Relaxed structures: InP/Hg0.25Cd0.1875Mg0.5625S0.75Te0.25 on InP(110)

Each layer is strained to the substrate's lattice, and an alloy is one quasirandom cell.

Bulk Hg0.25Cd0.1875Mg0.5625S0.75Te0.25, strained in its (110) plane (3 Cd, 4 Hg, 9 Mg, 12 S and 4 Te atoms), relaxed in r2SCAN+rVV10:
32
Lattice="8.3226 0 0 0 11.77 0 0 0 8.437" pbc="T T T"
Mg 0.23 0.136 1.07
Mg 3.943 0.095 1.089
S 6.223 4.386 1.103
Hg 0.021 5.868 1.066
S 2.068 10.313 1.083
S 2.136 4.374 1.157
Mg 4.162 5.729 1.243
Te 6.267 10.416 1.193
Cd 6.243 2.699 3.024
S 0.159 1.507 3.079
S 4.08 7.321 3.117
Mg 6.246 8.492 3.14
Mg 2.12 8.893 3.125
S 4.001 1.452 3.151
Mg 2.077 2.982 3.151
S 0.119 7.425 3.156
Mg 3.943 5.891 5.083
Te 6.195 10.361 5.145
Cd 0.156 0.132 5.236
S 2.09 4.351 5.174
Te 6.236 4.394 5.229
S 2.124 10.265 5.234
Mg 3.937 0.147 5.265
Cd 0.166 6.021 5.291
S 0.107 1.444 7.44
S 4.067 1.356 7.416
Hg 2.123 3.069 7.394
Te 4.005 7.25 7.427
S 0.152 7.382 7.424
Hg 6.308 8.781 7.403
Mg 1.948 9.059 7.397
Hg 6.22 2.789 7.486

A superlattice of the two layers (6 Cd, 8 Hg, 32 In, 18 Mg, 32 P, 24 S and 8 Te atoms), relaxed in r2SCAN:
128
Lattice="8.3226 0 0 0 11.77 0 0 0 33.5192" pbc="T T T"
P 2.057 10.316 0.947
In 4.103 0.016 1.035
In 0.063 0.075 1.084
P 2.063 4.458 1.114
P 6.266 4.464 1.126
In 0.013 5.942 1.063
In 4.158 5.858 1.191
P 6.264 10.459 1.168
P 4.16 1.542 3.097
P 0.001 7.446 3.117
In 2.077 8.933 3.081
P 0.005 1.545 3.16
In 2.076 2.999 3.19
In 6.25 3.006 3.195
P 4.16 7.451 3.165
In 6.245 8.92 3.176
In 0.007 0.061 5.235
In 4.158 0.079 5.2
P 2.086 4.501 5.242
In 0.002 5.965 5.205
In 4.163 5.976 5.246
P 2.087 10.362 5.205
P 6.24 4.496 5.255
P 6.24 10.378 5.256
P 0.006 1.546 7.311
P 4.16 1.544 7.294
In 2.083 3.022 7.317
In 6.244 3.015 7.327
P 0.004 7.431 7.291
P 4.162 7.432 7.33
In 2.085 8.906 7.302
In 6.243 8.898 7.318
In 0.006 0.077 9.397
In 4.161 0.075 9.385
P 2.082 4.483 9.402
P 6.247 4.486 9.407
In 0.005 5.96 9.375
In 4.162 5.953 9.406
P 2.082 10.37 9.393
P 6.246 10.382 9.377
In 6.244 8.91 11.443
P 0.002 1.528 11.491
P 4.166 1.533 11.477
In 2.083 2.994 11.472
In 6.247 3.006 11.484
P 0.002 7.433 11.454
P 4.166 7.432 11.479
In 2.085 8.906 11.486
P 2.092 4.475 13.545
In 0.011 5.923 13.51
P 6.242 10.391 13.508
In 0.005 0.096 13.612
In 4.163 0.103 13.598
P 6.239 4.475 13.568
In 4.158 5.958 13.56
P 2.089 10.384 13.579
In 6.193 8.776 15.45
In 6.239 2.927 15.595
In 2.091 2.953 15.575
P 0.017 7.426 15.556
In 2.14 8.824 15.585
P 0.02 1.511 15.722
P 4.149 1.492 15.728
P 4.156 7.309 15.701
Hg 0.04 5.975 17.541
Mg 0.209 0.018 17.739
S 2.135 4.353 17.739
S 6.2 4.388 17.687
Mg 4.145 5.78 17.724
Mg 3.966 0.049 17.792
S 2.099 10.22 17.772
Te 6.244 10.27 17.797
Cd 6.235 2.663 19.593
S 0.146 1.438 19.705
Mg 2.068 2.922 19.735
S 4.074 7.239 19.714
S 3.998 1.402 19.822
S 0.13 7.329 19.814
Mg 6.256 8.364 19.797
Mg 2.113 8.79 19.821
Mg 3.948 5.791 21.664
Te 6.191 10.287 21.745
S 2.096 4.256 21.781
Te 6.246 4.324 21.823
Cd 0.147 0.072 21.871
Mg 3.941 0.077 21.908
Cd 0.187 5.934 21.943
S 2.121 10.207 21.873
S 4.076 1.281 24.042
Hg 2.133 2.995 24.017
Te 3.975 7.16 24.01
Hg 6.266 8.707 24.02
Mg 1.921 8.979 24.017
S 0.105 1.37 24.07
Hg 6.225 2.721 24.079
S 0.127 7.315 24.057
Mg 0.214 0.038 26.118
Mg 3.949 0.013 26.135
S 6.219 4.315 26.134
Hg 0.02 5.792 26.136
S 2.067 10.237 26.119
S 2.134 4.289 26.218
Mg 4.159 5.643 26.271
Te 6.257 10.312 26.271
Cd 6.239 2.62 28.049
S 0.153 1.426 28.107
S 4.072 7.233 28.147
Mg 2.113 8.807 28.145
S 4.002 1.366 28.183
Mg 2.076 2.887 28.212
S 0.121 7.343 28.222
Mg 6.241 8.386 28.224
Mg 3.953 5.767 30.086
S 2.098 4.245 30.236
S 2.126 10.206 30.213
Te 6.207 10.243 30.238
Cd 0.138 0.059 30.265
Mg 3.966 0.057 30.281
Te 6.228 4.284 30.263
Cd 0.157 5.891 30.329
Mg 1.889 8.979 32.335
S 4.115 1.343 32.389
S 0.055 1.411 32.45
Te 4.09 7.315 32.352
S 0.07 7.333 32.46
Hg 2.129 3.08 32.606
Hg 6.219 2.926 32.72
Hg 6.33 9.008 32.725
